Relaxed crystal structures

SiHBr (Pnma), relaxed in r2SCAN+rVV10:
{"group": "Pnma", "cell": {"a": 5.99, "b": 3.951, "c": 10.911}, "sites": [["Si", "4c", 0.1045, 0.25, 0.9888], ["Br", "4c", 0.3601, 0.25, 0.1393], ["H", "4c", 0.2221, 0.25, 0.8693]]}

SiHCl (Pnma), relaxed in r2SCAN+rVV10:
{"group": "Pnma", "cell": {"a": 5.766, "b": 3.933, "c": 10.319}, "sites": [["Si", "4c", 0.1094, 0.25, 0.9875], ["Cl", "4c", 0.3587, 0.25, 0.133], ["H", "4c", 0.2277, 0.25, 0.8602]]}

SbSF (Pnma), relaxed in rev-vdW-DF2:
{"group": "Pnma", "cell": {"a": 8.395, "b": 5.306, "c": 5.929}, "sites": [["Sb", "4c", 0.0778, 0.25, 0.233], ["F", "4c", 0.2987, 0.25, 0.0856], ["S", "4c", -0.0683, 0.25, 0.8736]]}

GeBrCl (Pnma), relaxed in r2SCAN+rVV10:
{"group": "Pnma", "cell": {"a": 5.467, "b": 5.657, "c": 11.406}, "sites": [["Ge", "4c", 0.0352, 0.25, 0.1133], ["Cl", "4c", 0.4522, 0.25, 0.1239], ["Br", "4c", 1.0219, 0.25, 0.8824]]}

GeBrF (Pnma), relaxed in rev-vdW-DF2:
{"group": "Pnma", "cell": {"a": 8.627, "b": 5.722, "c": 6.007}, "sites": [["Ge", "4c", 0.0865, 0.25, 0.2351], ["F", "4c", 0.2782, 0.25, 0.1093], ["Br", "4c", 0.9424, 0.25, 0.848]]}

SbSF (Pnma), relaxed in r2SCAN:
{"group": "Pnma", "cell": {"a": 8.622, "b": 5.282, "c": 5.995}, "sites": [["Sb", "4c", 0.0762, 0.25, 0.2246], ["F", "4c", 0.2839, 0.25, 0.0832], ["S", "4c", 0.9279, 0.25, 0.8799]]}

GeBrF (Pnma), relaxed in r2SCAN:
{"group": "Pnma", "cell": {"a": 4.589, "b": 5.721, "c": 11.242}, "sites": [["Ge", "4c", -0.1613, 0.25, 0.1068], ["F", "4c", 0.1808, 0.25, 0.1885], ["Br", "4c", 0.1576, 0.25, 0.9019]]}

GeBrF (Pnma), relaxed in r2SCAN+rVV10:
{"group": "Pnma", "cell": {"a": 4.469, "b": 5.644, "c": 10.923}, "sites": [["Ge", "4c", 0.8231, 0.25, 0.1079], ["F", "4c", 0.1837, 0.25, 0.1904], ["Br", "4c", 0.173, 0.25, 0.8968]]}
